Crystal record: TlSeO3F (P21/m)

This crystal was modelled from InSeO3F (P21/m; itself a constructed crystal) by replacing In by Tl.

Method
Structure relaxed by r2SCAN in a DFT program. Relaxed separately: the hybrid HSE06, PBEsol and the machine-learned potential SevenNet-l3i5.

Computing times, on virtual CPUs of a shared AMD EPYC server
Method | k-points | One run
r2SCAN | 6×4×4 | 75 s on 1 CPU
PBEsol | 6×4×4 | 39 s on 1 CPU
r2SCAN+D3(BJ)-ATM | 6×4×4 | 39 s on 1 CPU
HSE06 | 4×3×3 | 78 s on 1 CPU
SevenNet-l3i5 | n/a | under 1 s on 1 CPU
One run is the wall time to compute the 12-atom cell from scratch, at fixed geometry with those k-points, plus any analysis of its bands, orbitals and charges, which differs between methods. Semilocal runs correct the energies, forces and stresses of HSE06 for a coarse k-mesh, and a single run's time leaves them out.

Spin-orbit coupling is left out of the properties listed below, though the crystal holds Tl. The HSE06 k-mesh is coarse, which can put its gap about 0.05 eV off.

Structure
Monoclinic, P21/m (No. 11), with a = 4.448 Å, b = 7.077 Å, c = 6.273 Å, β = 99.9°
O 2e (0.125, 3/4, 0.490), 4f (0.080, 0.078, 0.186)
F 2e (0.550, 3/4, 0.152)
Se 2e (0.179, 1/4, 0.379)
Tl 2e (0.050, 3/4, 0.130)

Tl has 2 F at 2.21 to 2.25 and 5 O at 2.22 to 2.35 Å; Se has 3 O at 1.70 to 1.72 Å.

Properties
Property | r2SCAN | HSE06 | PBEsol | SevenNet-l3i5
Band gap (eV) | 1.75 | 2.70 | 1.46 | n/a
Formation energy (eV/atom) | −1.069 | −0.962 | −1.020 | −1.008
Volume per atom (Å³) | 16.21 | 16.27 | 16.19 | 17.19
Harmonic-mean electron mass (m_e) | 0.600 | 0.574 | 0.694 | n/a
Harmonic-mean hole mass (m_e) | 1.46 | 1.49 | 1.46 | n/a
Mean electronic permittivity | 3.76 | n/a | 4.19 | n/a

In r2SCAN the gap is indirect; the valence edge is mainly O p; the conduction edge is mainly Tl s and O p.

Stability
At 0 K, r2SCAN finds a vibration that is very soft or unstable.